Relaxed structures: Pm-3m Ca3SnO(100) on Fm-3m LaP(100)

4 cells of Ca3SnO(100) on 5 of LaP(100), with [010] along [01-3]; the film is strained by −0.5% and −0.5% in the plane and +0.6% along its normal. The learned potential PET-MAD placed the film on the substrate, for up to three pairs of terminations. DFT then relaxed up to 6 Å on each side of the interface, with the rest of the substrate held and the rest of the film rigid, and the same atoms of each slab alone.

The interface (60 Ca, 40 La, 20 O, 40 P and 20 Sn atoms), relaxed in r2SCAN+rVV10:
180
Lattice="4.2778 8.5556 0 -8.5556 4.2778 0 0 0 61.44" pbc="T T F"
P -0.001 0.009 6.933
P -4.279 4.287 6.933
P -0.001 4.287 6.933
P -4.279 8.565 6.933
P -0.001 8.565 6.933
La -2.137 2.151 6.984
La -6.415 6.429 6.984
La -2.137 6.429 6.984
La 2.141 6.429 6.984
La -2.137 10.707 6.984
La 0.003 0.008 9.928
P -2.145 2.144 9.896
La -4.275 4.286 9.928
La 0.003 4.286 9.928
P -6.423 6.421 9.896
P -2.145 6.422 9.896
P 2.133 6.421 9.896
La -4.275 8.564 9.928
La 0.003 8.564 9.928
P -2.145 10.699 9.896
P 0 0 12.908
La -2.139 2.139 12.908
P -4.278 4.278 12.908
P 0 4.278 12.908
La -6.417 6.417 12.908
La -2.139 6.417 12.908
La 2.139 6.417 12.908
P -4.278 8.556 12.908
P 0 8.556 12.908
La -2.139 10.694 12.908
La 0 0 15.933
P -2.139 2.139 15.933
La -4.278 4.278 15.933
La 0 4.278 15.933
P -6.417 6.417 15.933
P -2.139 6.417 15.933
P 2.139 6.417 15.933
La -4.278 8.556 15.933
La 0 8.556 15.933
P -2.139 10.694 15.933
P 0 0 18.958
La -2.139 2.139 18.958
P -4.278 4.278 18.958
P 0 4.278 18.958
La -6.417 6.417 18.958
La -2.139 6.417 18.958
La 2.139 6.417 18.958
P -4.278 8.556 18.958
P 0 8.556 18.958
La -2.139 10.694 18.958
La 0 0 21.983
P -2.139 2.139 21.983
La -4.278 4.278 21.983
La 0 4.278 21.983
P -6.417 6.417 21.983
P -2.139 6.417 21.983
P 2.139 6.417 21.983
La -4.278 8.556 21.983
La 0 8.556 21.983
P -2.139 10.694 21.983
La -2.153 6.443 24.949
La -2.121 2.133 24.974
P -4.275 4.261 25.005
P -0.008 4.289 24.998
La -6.415 6.435 24.982
La 2.157 6.4 25
P -4.292 8.547 25.04
La -2.166 10.665 25.006
P 0.014 8.567 25.074
P 4.272 8.55 25.055
La -4.284 4.202 27.848
La -0.03 4.383 27.929
P -2.171 6.438 27.906
P -6.488 6.375 27.995
La 0.014 8.605 27.989
La -4.272 12.797 27.977
P -2.111 2.148 28.112
P 2.147 6.417 28.062
P -2.124 10.721 28.073
La -4.252 8.487 28.207
O -0.276 4.953 30.515
O -4.706 7.837 30.496
Ca 2.029 5.088 30.642
Ca -5.775 5.904 30.666
Ca -2.044 6.461 30.671
Ca -1.334 3.044 30.784
Sn -3.574 4.274 32.72
Ca -4.402 7.792 32.809
Ca -2.494 11.503 32.755
Ca 1.756 9.304 32.933
Sn 0.723 2.023 32.951
Ca -0.174 5.32 32.969
Sn -1.288 8.467 33.051
Sn 2.94 6.407 33.246
Ca -5.617 5.281 35.163
Ca -1.377 3.126 35.258
Ca 1.868 4.165 35.34
O -0.296 5.247 35.341
Ca -2.444 6.342 35.281
O -4.546 7.429 35.331
Ca 4.032 8.508 35.335
O 1.842 9.569 35.324
Ca -0.289 10.644 35.276
O -2.397 11.696 35.309
Ca 0.775 7.413 35.421
Ca -3.462 9.569 35.399
Sn 0.791 2.068 37.719
Sn -3.487 4.207 37.719
Ca -0.279 5.276 37.719
Sn 2.929 6.346 37.719
Ca -4.557 7.415 37.719
Sn -1.348 8.485 37.719
Ca 1.86 9.554 37.719
Ca -2.418 11.693 37.719
Ca -1.348 3.137 40.137
Ca 1.86 4.207 40.137
Ca -5.626 5.276 40.137
O -0.279 5.276 40.137
Ca -2.418 6.346 40.137
O -4.557 7.415 40.137
Ca 0.791 7.415 40.137
Ca 3.999 8.485 40.137
Ca -3.487 9.554 40.137
O 1.86 9.554 40.137
Ca -0.279 10.623 40.137
O -2.418 11.693 40.137
Sn 0.791 2.068 42.555
Sn -3.487 4.207 42.555
Ca -0.279 5.276 42.555
Sn 2.929 6.346 42.555
Ca -4.557 7.415 42.555
Sn -1.348 8.485 42.555
Ca 1.86 9.554 42.555
Ca -2.418 11.693 42.555
Ca -1.348 3.137 44.974
Ca 1.86 4.207 44.974
Ca -5.626 5.276 44.974
O -0.279 5.276 44.974
Ca -2.418 6.346 44.974
O -4.557 7.415 44.974
Ca 0.791 7.415 44.974
Ca 3.999 8.485 44.974
Ca -3.487 9.554 44.974
O 1.86 9.554 44.974
Ca -0.279 10.623 44.974
O -2.418 11.693 44.974
Sn 0.791 2.068 47.392
Sn -3.487 4.207 47.392
Ca -0.279 5.276 47.392
Sn 2.929 6.346 47.392
Ca -4.557 7.415 47.392
Sn -1.348 8.485 47.392
Ca 1.86 9.554 47.392
Ca -2.418 11.693 47.392
Ca -1.349 3.138 49.7
Ca -5.627 5.277 49.7
Ca 1.865 4.221 49.826
O -0.273 5.293 49.834
Ca -2.413 6.36 49.826
O -4.551 7.432 49.834
Ca 3.992 8.473 49.788
O 1.849 9.536 49.76
Ca -0.286 10.611 49.788
O -2.429 11.674 49.76
Ca 0.791 7.417 49.91
Ca -3.487 9.556 49.91
Sn 0.797 2.082 52.019
Sn -3.481 4.221 52.019
Ca -2.302 1.233 52.201
Ca -6.58 3.372 52.201
Ca -0.393 5.05 52.255
Ca -4.671 7.189 52.255
Sn 2.929 6.349 52.36
Sn -1.349 8.488 52.36
Ca -0.074 0.348 54.477
Ca -4.352 2.487 54.477
Ca 0.887 7.615 54.454
O 1.826 9.501 54.494
Ca -3.39 9.754 54.454
O -2.452 11.64 54.494

The strained slab of Pm-3m Ca3SnO(100) alone (60 Ca, 20 O and 20 Sn atoms), relaxed in r2SCAN+rVV10:
100
Lattice="4.2778 8.5556 0 -8.5556 4.2778 0 0 0 38.4" pbc="T T F"
Ca 2.029 4.605 7.313
O -0.344 5.212 7.281
Ca -2.249 6.744 7.313
O -4.622 7.351 7.281
Ca -1.285 3.328 7.372
Ca -5.562 5.466 7.372
Sn 0.742 2.033 9.431
Sn -3.536 4.172 9.431
Ca 1.708 9.311 9.516
Ca -2.57 11.45 9.516
Ca -0.194 5.506 9.559
Ca -4.472 7.646 9.559
Sn 2.905 6.358 9.749
Sn -1.373 8.497 9.749
Ca -1.385 3.121 11.852
Ca -5.666 5.262 11.852
Ca 3.962 8.471 11.943
O 1.828 9.551 11.943
Ca -0.314 10.614 11.942
O -2.449 11.69 11.943
Ca 1.822 4.192 11.97
O -0.323 5.248 11.991
Ca -2.457 6.328 11.97
O -4.601 7.387 11.991
Ca 0.754 7.406 12.054
Ca -3.521 9.543 12.054
Sn 0.754 2.054 14.362
Sn -3.524 4.193 14.362
Ca -0.315 5.262 14.362
Sn 2.893 6.332 14.362
Ca -4.593 7.401 14.362
Sn -1.385 8.47 14.362
Ca 1.823 9.54 14.362
Ca -2.454 11.679 14.362
Ca -1.385 3.123 16.78
Ca 1.824 4.193 16.78
Ca -5.663 5.262 16.78
O -0.315 5.262 16.78
Ca -2.454 6.332 16.78
O -4.593 7.401 16.78
Ca 0.754 7.401 16.78
Ca 3.962 8.47 16.78
Ca -3.524 9.54 16.78
O 1.823 9.54 16.78
Ca -0.315 10.609 16.78
O -2.454 11.679 16.78
Sn 0.754 2.054 19.199
Sn -3.524 4.193 19.199
Ca -0.315 5.262 19.199
Sn 2.893 6.332 19.199
Ca -4.593 7.401 19.199
Sn -1.385 8.47 19.199
Ca 1.823 9.54 19.199
Ca -2.454 11.679 19.199
Ca -1.385 3.123 21.617
Ca 1.824 4.193 21.617
Ca -5.663 5.262 21.617
O -0.315 5.262 21.617
Ca -2.454 6.332 21.617
O -4.593 7.401 21.617
Ca 0.754 7.401 21.617
Ca 3.962 8.47 21.617
Ca -3.524 9.54 21.617
O 1.823 9.54 21.617
Ca -0.315 10.609 21.617
O -2.454 11.679 21.617
Sn 0.754 2.054 24.035
Sn -3.524 4.193 24.035
Ca -0.315 5.262 24.035
Sn 2.893 6.332 24.035
Ca -4.593 7.401 24.035
Sn -1.385 8.47 24.035
Ca 1.823 9.54 24.035
Ca -2.454 11.679 24.035
Ca -1.385 3.123 26.343
Ca -5.663 5.262 26.343
Ca 3.955 8.458 26.431
O 1.812 9.521 26.403
Ca -0.323 10.597 26.431
O -2.466 11.66 26.403
Ca 1.829 4.207 26.469
O -0.31 5.279 26.478
Ca -2.449 6.346 26.469
O -4.587 7.418 26.478
Ca 0.754 7.403 26.553
Ca -3.523 9.542 26.553
Sn 0.76 2.068 28.662
Sn -3.518 4.207 28.662
Ca -2.339 1.219 28.844
Ca -6.617 3.358 28.844
Ca -0.429 5.036 28.898
Ca -4.707 7.175 28.898
Sn 2.892 6.335 29.003
Sn -1.386 8.474 29.003
Ca -0.111 0.334 31.12
Ca -4.388 2.473 31.12
Ca 0.851 7.6 31.097
O 1.79 9.487 31.137
Ca -3.427 9.739 31.097
O -2.488 11.626 31.137
